Relaxed structures from a DFT study of B on Si's site at the Frank partial of interstitial type in Si (Fd-3m)

They can include metastable forms and reference structures, such as a clean host or a free molecule. Learned potentials proposed many of the starting structures, and made any amorphous part.

The defect in the dipole's cell (BSi623, charge -1), relaxed in r2SCAN:
624
Lattice="20.0514 -20.3168 -0.0005 20.2121 20.3168 -0.0013 0 0 15.3992" pbc="T T T"
Si 25.357 -12.387 0.02
Si 18.649 -9.76 0.017
Si 14.114 -9.171 0.002
Si 20.898 -9.007 0.039
Si 14.134 -6.778 0.042
Si 25.564 6.783 0.042
Si 18.796 9.023 0.039
Si 25.58 9.175 0.002
Si 21.045 9.771 0.018
Si 14.33 12.413 0.021
Si 25.375 -10.042 0.059
Si 27.658 -9.508 0.104
Si 27.659 -7.124 0.121
Si 20.926 -6.656 0.079
Si 29.922 -6.54 0.137
Si 23.206 -5.963 0.101
Si 16.368 -5.901 0.067
Si 23.255 -3.587 0.141
Si 16.384 -3.52 0.119
Si 11.799 -2.815 0.12
Si 18.662 -2.738 0.13
Si 21.039 2.751 0.13
Si 27.898 2.826 0.128
Si 23.318 3.53 0.119
Si 16.451 3.607 0.141
Si 23.329 5.911 0.068
Si 16.493 5.984 0.101
Si 9.775 6.567 0.133
Si 18.773 6.672 0.08
Si 12.04 7.15 0.121
Si 12.036 9.533 0.105
Si 14.319 10.068 0.059
Si 29.942 -4.146 0.18
Si 25.542 -2.873 0.168
Si 18.714 -0.365 0.194
Si 20.991 0.378 0.194
Si 14.164 2.897 0.169
Si 9.756 4.168 0.177
Si 25.553 -0.453 0.273
Si 14.175 0.474 0.281
Si 11.914 -0.295 0.425
Si 27.816 0.318 0.43
Si 31.315 1.205 1.235
Si 8.299 -1.341 1.472
Si 6.011 -1.137 1.596
Si 33.681 -1.115 1.579
Si 33.611 1.148 1.565
Si 19.745 -19.147 1.748
Si 35.801 -1.934 1.709
Si 5.952 1.125 1.654
Si 3.842 1.957 1.736
Si 37.81 1.977 1.729
Si 22.086 18.349 1.73
Si 19.939 19.159 1.745
Si 17.558 -15.998 1.832
Si 6.386 -4.771 1.839
Si 8.504 -3.637 1.839
Si 31.184 3.516 1.791
Si 33.276 4.738 1.825
Si 22.129 16.007 1.833
Si 24.116 -16.06 1.867
Si 19.752 -15.205 1.852
Si 13.07 -13.244 1.859
Si 26.442 -13.248 1.944
Si 19.752 -12.873 1.896
Si 15.251 -12.249 1.883
Si 21.986 -12.143 1.919
Si 15.268 -9.888 1.923
Si 10.808 -9.582 1.89
Si 17.497 -9.024 1.945
Si 10.855 -7.202 1.887
Si 33.313 -4.69 1.872
Si 35.615 -4.236 1.863
Si 6.361 4.742 1.897
Si 28.841 7.204 1.886
Si 22.193 9.031 1.946
Si 28.886 9.582 1.891
Si 24.423 9.886 1.924
Si 17.702 12.159 1.918
Si 24.43 12.243 1.886
Si 19.938 12.885 1.896
Si 26.614 13.219 1.865
Si 13.244 13.293 1.934
Si 19.934 15.216 1.852
Si 28.74 -10.431 2.032
Si 22.01 -9.807 1.961
Si 24.285 -9.178 1.986
Si 30.999 -7.481 2.043
Si 24.309 -6.814 2.023
Si 17.518 -6.66 1.988
Si 26.588 -6.192 2.05
Si 12.977 -6.037 1.97
Si 19.781 -5.882 2.008
Si 12.967 -3.598 2.035
Si 26.73 3.607 2.039
Si 19.915 5.894 2.008
Si 26.718 6.043 1.973
Si 13.106 6.213 2.049
Si 22.178 6.668 1.989
Si 15.386 6.833 2.023
Si 8.693 7.505 2.042
Si 15.406 9.198 1.985
Si 17.683 9.823 1.961
Si 10.955 10.456 2.034
Si 26.627 -3.785 2.087
Si 19.817 -3.517 2.05
Si 28.902 -3.137 2.136
Si 22.106 -2.785 2.069
Si 15.228 -2.737 2.05
Si 22.139 -0.408 2.124
Si 17.573 0.423 2.126
Si 24.472 2.749 2.052
Si 17.596 2.8 2.069
Si 10.791 3.159 2.137
Si 19.884 3.53 2.051
Si 13.07 3.804 2.084
Si 15.305 -0.34 2.178
Si 24.41 0.352 2.172
Si 28.814 -0.699 2.429
Si 10.877 0.719 2.426
Si 8.825 -0.07 3.335
Si 30.878 0.106 3.258
Si 5.035 -1.929 3.544
Si 32.53 -1.573 3.537
Si 34.615 1.93 3.509
Si 2.881 -1.159 3.644
Si 36.814 -1.143 3.637
Si 36.777 1.17 3.628
Si 7.152 1.596 3.574
Si 20.757 -18.344 3.677
Si 2.844 1.155 3.662
Si 29.987 4.12 3.749
Si 34.496 4.22 3.741
Si 18.907 18.359 3.665
Si 20.829 -16.001 3.772
Si 23.046 -15.262 3.795
Si 16.453 -15.236 3.76
Si 16.424 -12.914 3.804
Si 23.077 -12.948 3.841
Si 18.637 -12.103 3.824
Si 11.955 -10.247 3.813
Si 9.707 -6.546 3.802
Si 5.182 -4.219 3.755
Si 9.727 -4.154 3.787
Si 32.245 -3.856 3.812
Si 7.444 3.882 3.819
Si 29.997 6.521 3.786
Si 32.121 7.703 3.787
Si 27.741 10.242 3.816
Si 21.049 12.112 3.825
Si 27.785 12.608 3.795
Si 23.263 12.919 3.807
Si 16.61 12.967 3.838
Si 23.225 15.241 3.764
Si 16.637 15.28 3.79
Si 18.854 16.016 3.769
Si 25.356 -12.389 3.87
Si 25.373 -10.045 3.909
Si 18.647 -9.762 3.867
Si 14.114 -9.173 3.851
Si 20.895 -9.01 3.889
Si 14.134 -6.779 3.891
Si 20.922 -6.658 3.93
Si 16.368 -5.901 3.917
Si 23.328 5.91 3.918
Si 18.773 6.671 3.93
Si 25.563 6.784 3.894
Si 18.796 9.023 3.889
Si 25.579 9.176 3.854
Si 21.046 9.771 3.868
Si 14.318 10.072 3.905
Si 14.328 12.419 3.861
Si 27.657 -9.512 3.954
Si 27.654 -7.129 3.971
Si 29.917 -6.543 3.983
Si 23.201 -5.968 3.952
Si 29.934 -4.146 4.027
Si 23.247 -3.591 3.993
Si 16.384 -3.52 3.968
Si 25.532 -2.882 4.021
Si 11.8 -2.815 3.97
Si 18.663 -2.738 3.979
Si 18.716 -0.365 4.043
Si 20.994 0.378 4.043
Si 21.038 2.751 3.98
Si 27.899 2.815 3.971
Si 14.165 2.897 4.019
Si 23.316 3.529 3.97
Si 16.451 3.607 3.991
Si 9.756 4.168 4.027
Si 16.493 5.984 3.951
Si 9.775 6.567 3.982
Si 12.04 7.15 3.97
Si 12.036 9.533 3.954
Si 25.527 -0.46 4.134
Si 14.176 0.474 4.131
Si 11.915 -0.296 4.276
Si 27.786 0.304 4.283
Si 8.299 -1.341 5.323
Si 31.385 1.344 5.292
Si 6.011 -1.137 5.447
Si 33.671 1.148 5.432
Si 33.725 -1.114 5.476
Si 5.952 1.125 5.505
Si 19.731 -19.146 5.591
Si 35.836 -1.94 5.576
Si 3.842 1.956 5.588
Si 37.791 1.975 5.567
Si 22.077 18.351 5.574
Si 19.927 19.159 5.586
Si 24.116 -16.061 5.718
Si 17.552 -16 5.679
Si 19.748 -15.206 5.7
Si 13.077 -13.218 5.712
Si 19.75 -12.875 5.745
Si 15.259 -12.238 5.734
Si 10.809 -9.586 5.737
Si 10.856 -7.205 5.736
Si 6.386 -4.772 5.69
Si 33.325 -4.721 5.741
Si 35.621 -4.24 5.714
Si 8.504 -3.638 5.689
Si 31.187 3.636 5.677
Si 6.36 4.742 5.747
Si 33.302 4.773 5.681
Si 28.849 7.187 5.726
Si 28.891 9.571 5.734
Si 24.43 12.243 5.737
Si 19.936 12.887 5.744
Si 26.615 13.218 5.717
Si 19.932 15.218 5.699
Si 22.127 16.009 5.681
Si 26.441 -13.249 5.795
Si 21.985 -12.144 5.768
Si 15.271 -9.88 5.773
Si 22.009 -9.808 5.811
Si 24.284 -9.179 5.837
Si 17.499 -9.021 5.796
Si 17.519 -6.658 5.838
Si 12.977 -6.038 5.819
Si 26.721 6.037 5.82
Si 22.179 6.668 5.84
Si 22.194 9.03 5.797
Si 15.405 9.2 5.833
Si 17.682 9.824 5.81
Si 24.423 9.886 5.776
Si 17.701 12.16 5.766
Si 13.249 13.27 5.792
Si 28.739 -10.433 5.883
Si 30.998 -7.482 5.893
Si 24.308 -6.815 5.874
Si 26.588 -6.195 5.9
Si 19.781 -5.881 5.858
Si 26.626 -3.787 5.938
Si 12.968 -3.599 5.885
Si 19.816 -3.517 5.901
Si 22.104 -2.786 5.922
Si 15.229 -2.737 5.9
Si 24.472 2.747 5.902
Si 17.596 2.8 5.92
Si 19.885 3.53 5.902
Si 26.734 3.6 5.886
Si 13.07 3.804 5.934
Si 19.915 5.894 5.859
Si 13.106 6.213 5.899
Si 15.386 6.835 5.871
Si 8.693 7.503 5.892
Si 10.953 10.454 5.883
Si 28.904 -3.143 5.991
Si 22.13 -0.409 5.979
Si 15.307 -0.341 6.028
Si 17.576 0.423 5.977
Si 24.397 0.351 6.033
Si 10.791 3.159 5.987
Si 28.818 -0.706 6.282
Si 10.878 0.719 6.275
Si 8.826 -0.07 7.184
Si 30.867 0.089 7.18
Si 5.028 -1.927 7.392
Si 32.535 -1.58 7.404
Si 7.154 1.596 7.424
Si 34.641 1.936 7.383
Si 20.745 -18.345 7.524
Si 2.871 -1.159 7.492
Si 36.837 -1.142 7.503
Si 2.834 1.155 7.509
Si 36.798 1.171 7.49
Si 18.923 18.357 7.522
Si 20.825 -16.002 7.621
Si 23.043 -15.263 7.645
Si 16.46 -15.233 7.612
Si 5.18 -4.217 7.604
Si 9.728 -4.157 7.636
Si 29.97 4.152 7.632
Si 34.504 4.226 7.6
Si 32.121 7.71 7.642
Si 27.788 12.6 7.644
Si 23.223 15.242 7.613
Si 16.64 15.278 7.642
Si 18.857 16.015 7.62
Si 16.427 -12.911 7.656
Si 23.076 -12.948 7.691
Si 25.355 -12.389 7.72
Si 18.639 -12.101 7.675
Si 11.954 -10.242 7.665
Si 18.648 -9.76 7.717
Si 14.114 -9.171 7.702
Si 20.896 -9.009 7.739
Si 14.134 -6.778 7.742
Si 9.708 -6.55 7.652
Si 32.246 -3.865 7.665
Si 7.444 3.883 7.669
Si 29.989 6.542 7.65
Si 25.568 6.78 7.744
Si 18.795 9.024 7.739
Si 25.582 9.173 7.703
Si 21.044 9.772 7.717
Si 27.747 10.231 7.665
Si 21.047 12.113 7.674
Si 14.332 12.408 7.719
Si 23.261 12.92 7.656
Si 16.612 12.964 7.689
Si 25.372 -10.045 7.76
Si 27.656 -9.512 7.805
Si 27.655 -7.129 7.823
Si 20.924 -6.657 7.78
Si 29.918 -6.545 7.835
Si 23.203 -5.967 7.803
Si 16.369 -5.901 7.767
Si 23.249 -3.59 7.844
Si 16.384 -3.519 7.819
Si 11.8 -2.816 7.819
Si 18.663 -2.737 7.831
Si 21.04 2.751 7.831
Si 27.898 2.818 7.824
Si 23.319 3.528 7.821
Si 16.451 3.608 7.841
Si 23.331 5.909 7.768
Si 16.492 5.986 7.801
Si 9.775 6.567 7.833
Si 18.772 6.672 7.779
Si 12.039 7.15 7.82
Si 12.035 9.534 7.805
Si 14.32 10.065 7.758
Si 29.936 -4.149 7.884
Si 25.536 -2.881 7.874
Si 18.717 -0.364 7.896
Si 20.995 0.378 7.9
Si 14.164 2.897 7.868
Si 9.756 4.168 7.877
Si 25.53 -0.459 7.988
Si 14.176 0.474 7.98
Si 11.915 -0.296 8.125
Si 27.792 0.301 8.144
Si 8.297 -1.342 9.17
Si 31.378 1.338 9.203
Si 6.009 -1.136 9.294
Si 33.73 -1.115 9.338
Si 33.666 1.147 9.288
Si 19.736 -19.146 9.448
Si 35.841 -1.94 9.43
Si 5.95 1.125 9.352
Si 3.84 1.956 9.434
Si 37.798 1.977 9.432
Si 22.08 18.351 9.429
Si 19.931 19.159 9.447
Si 17.553 -15.998 9.534
Si 6.385 -4.772 9.536
Si 8.503 -3.638 9.537
Si 31.188 3.637 9.538
Si 33.303 4.775 9.537
Si 22.127 16.009 9.533
Si 24.115 -16.061 9.567
Si 19.749 -15.205 9.552
Si 13.078 -13.216 9.565
Si 26.441 -13.248 9.645
Si 19.751 -12.873 9.596
Si 15.26 -12.237 9.586
Si 21.986 -12.143 9.619
Si 15.272 -9.879 9.624
Si 10.809 -9.586 9.592
Si 17.5 -9.02 9.646
Si 10.856 -7.205 9.587
Si 33.329 -4.722 9.595
Si 35.624 -4.241 9.565
Si 6.36 4.742 9.597
Si 28.849 7.19 9.595
Si 22.194 9.031 9.645
Si 28.89 9.573 9.593
Si 24.423 9.885 9.623
Si 17.701 12.159 9.618
Si 24.43 12.243 9.584
Si 19.936 12.887 9.596
Si 26.615 13.217 9.562
Si 13.251 13.269 9.644
Si 19.932 15.218 9.551
Si 28.74 -10.431 9.733
Si 22.01 -9.807 9.661
Si 24.286 -9.177 9.687
Si 30.999 -7.479 9.747
Si 24.311 -6.813 9.724
Si 17.52 -6.657 9.689
Si 12.977 -6.038 9.67
Si 19.783 -5.88 9.709
Si 12.967 -3.599 9.735
Si 26.739 3.599 9.745
Si 19.915 5.895 9.707
Si 26.723 6.036 9.673
Si 13.106 6.213 9.748
Si 22.179 6.668 9.688
Si 15.385 6.835 9.723
Si 8.693 7.504 9.742
Si 15.405 9.2 9.688
Si 17.682 9.824 9.661
Si 10.954 10.456 9.734
Si 26.591 -6.19 9.752
Si 26.634 -3.782 9.791
Si 19.819 -3.515 9.752
Si 28.912 -3.137 9.85
Si 22.109 -2.783 9.774
Si 15.228 -2.738 9.751
Si 22.144 -0.407 9.834
Si 17.572 0.423 9.826
Si 24.477 2.747 9.754
Si 17.595 2.801 9.769
Si 10.791 3.159 9.836
Si 19.884 3.53 9.751
Si 13.069 3.804 9.784
Si 15.305 -0.341 9.878
Si 24.419 0.352 9.897
Si 10.876 0.719 10.125
Si 28.837 -0.703 10.152
Si 8.824 -0.07 11.032
Si 30.873 0.093 11.103
Si 5.034 -1.929 11.242
Si 34.626 1.937 11.241
Si 32.546 -1.576 11.267
Si 2.879 -1.159 11.343
Si 36.785 1.171 11.346
Si 7.151 1.596 11.272
Si 20.756 -18.343 11.375
Si 36.825 -1.142 11.365
Si 2.843 1.155 11.359
Si 18.914 18.359 11.377
Si 20.829 -16 11.472
Si 23.046 -15.261 11.495
Si 16.457 -15.233 11.465
Si 16.427 -12.911 11.508
Si 23.078 -12.946 11.54
Si 18.64 -12.1 11.525
Si 11.956 -10.245 11.518
Si 9.707 -6.546 11.501
Si 5.182 -4.219 11.453
Si 9.727 -4.155 11.486
Si 32.254 -3.859 11.517
Si 7.444 3.882 11.518
Si 29.984 4.128 11.504
Si 34.499 4.226 11.458
Si 29.998 6.526 11.512
Si 32.123 7.705 11.498
Si 27.741 10.242 11.514
Si 21.049 12.112 11.524
Si 27.784 12.607 11.493
Si 23.262 12.919 11.506
Si 16.611 12.965 11.541
Si 23.225 15.241 11.463
Si 16.638 15.279 11.497
Si 18.855 16.016 11.472
Si 25.358 -12.386 11.57
Si 25.375 -10.042 11.61
Si 18.649 -9.759 11.568
Si 14.114 -9.172 11.553
Si 20.898 -9.006 11.59
Si 14.134 -6.779 11.592
Si 20.927 -6.655 11.63
Si 16.368 -5.901 11.617
Si 23.329 5.91 11.617
Si 18.773 6.672 11.629
Si 25.565 6.782 11.593
Si 18.796 9.023 11.589
Si 25.58 9.175 11.552
Si 21.045 9.771 11.567
Si 14.318 10.072 11.612
Si 14.329 12.419 11.578
Si 27.659 -9.507 11.655
Si 27.66 -7.123 11.674
Si 29.922 -6.535 11.688
Si 23.207 -5.962 11.653
Si 29.944 -4.135 11.747
Si 23.258 -3.585 11.695
Si 16.384 -3.52 11.668
Si 25.547 -2.869 11.728
Si 11.799 -2.816 11.669
Si 18.662 -2.737 11.68
Si 18.714 -0.365 11.743
Si 20.991 0.378 11.745
Si 21.038 2.751 11.68
Si 27.911 2.805 11.676
Si 14.164 2.897 11.718
Si 23.318 3.53 11.67
Si 16.451 3.607 11.691
Si 9.756 4.168 11.726
Si 16.493 5.984 11.651
Si 9.775 6.567 11.682
Si 12.039 7.15 11.67
Si 12.036 9.534 11.655
Si 14.175 0.474 11.83
Si 25.573 -0.449 11.853
Si 11.914 -0.296 11.975
Si 27.861 0.297 12.053
Si 8.299 -1.341 13.021
Si 6.011 -1.137 13.145
Si 33.657 1.147 13.146
Si 33.713 -1.114 13.218
Si 5.952 1.125 13.203
Si 31.353 1.212 13.233
Si 19.742 -19.146 13.294
Si 35.825 -1.939 13.294
Si 3.842 1.957 13.286
Si 37.806 1.978 13.275
Si 22.085 18.35 13.277
Si 19.937 19.159 13.294
Si 24.116 -16.06 13.417
Si 17.558 -15.997 13.382
Si 19.753 -15.203 13.401
Si 13.072 -13.239 13.419
Si 19.754 -12.871 13.446
Si 15.254 -12.246 13.437
Si 10.808 -9.583 13.44
Si 10.855 -7.203 13.436
Si 6.385 -4.771 13.388
Si 35.619 -4.239 13.419
Si 8.503 -3.637 13.387
Si 31.179 3.555 13.409
Si 6.361 4.742 13.446
Si 33.283 4.745 13.396
Si 28.842 7.201 13.436
Si 28.886 9.58 13.438
Si 24.43 12.243 13.435
Si 19.937 12.885 13.445
Si 26.614 13.219 13.414
Si 19.934 15.217 13.4
Si 22.129 16.008 13.382
Si 26.442 -13.248 13.494
Si 21.989 -12.139 13.468
Si 15.269 -9.886 13.474
Si 22.016 -9.802 13.511
Si 24.292 -9.168 13.536
Si 17.498 -9.023 13.496
Si 17.518 -6.66 13.538
Si 12.977 -6.037 13.52
Si 33.317 -4.692 13.465
Si 26.72 6.038 13.521
Si 22.178 6.668 13.538
Si 22.193 9.031 13.495
Si 15.406 9.199 13.536
Si 17.682 9.823 13.511
Si 24.423 9.886 13.474
Si 17.702 12.159 13.468
Si 13.246 13.292 13.504
Si 28.74 -10.431 13.583
Si 31 -7.479 13.596
Si 24.323 -6.8 13.573
Si 26.606 -6.168 13.601
Si 19.781 -5.881 13.558
Si 26.665 -3.751 13.639
Si 12.967 -3.598 13.584
Si 19.817 -3.517 13.6
Si 22.106 -2.784 13.62
Si 15.228 -2.737 13.6
Si 24.474 2.748 13.601
Si 17.595 2.8 13.619
Si 19.884 3.53 13.6
Si 26.736 3.601 13.586
Si 13.069 3.804 13.634
Si 19.915 5.894 13.557
Si 13.106 6.213 13.598
Si 15.386 6.834 13.572
Si 8.694 7.505 13.592
Si 10.955 10.457 13.583
Si 28.947 -3.074 13.707
Si 22.135 -0.408 13.677
Si 15.305 -0.34 13.727
Si 17.572 0.423 13.676
Si 24.403 0.352 13.73
Si 10.791 3.159 13.686
Si 10.877 0.719 13.975
Si 29.068 -0.616 14.093
Si 8.826 -0.07 14.883
B 30.893 0.073 14.858
Si 5.034 -1.928 15.093
Si 32.35 -1.415 15.067
Si 7.153 1.596 15.123
Si 34.655 1.92 15.088
Si 20.754 -18.343 15.225
Si 2.878 -1.159 15.193
Si 36.845 -1.143 15.206
Si 2.841 1.155 15.21
Si 36.811 1.168 15.193
Si 18.929 18.353 15.224
Si 20.829 -16 15.321
Si 23.046 -15.261 15.344
Si 16.461 -15.235 15.313
Si 5.181 -4.218 15.303
Si 9.727 -4.154 15.336
Si 29.964 4.164 15.334
Si 34.511 4.211 15.302
Si 32.119 7.71 15.343
Si 27.785 12.607 15.343
Si 23.225 15.241 15.313
Si 16.639 15.278 15.345
Si 18.857 16.012 15.321
Si 16.428 -12.914 15.356
Si 23.078 -12.947 15.39
Si 18.64 -12.101 15.374
Si 11.955 -10.242 15.365
Si 9.707 -6.546 15.351
Si 32.232 -3.75 15.359
Si 7.444 3.882 15.368
Si 29.987 6.549 15.352
Si 27.742 10.241 15.364
Si 21.049 12.112 15.374
Si 23.262 12.919 15.356
Si 16.612 12.965 15.39
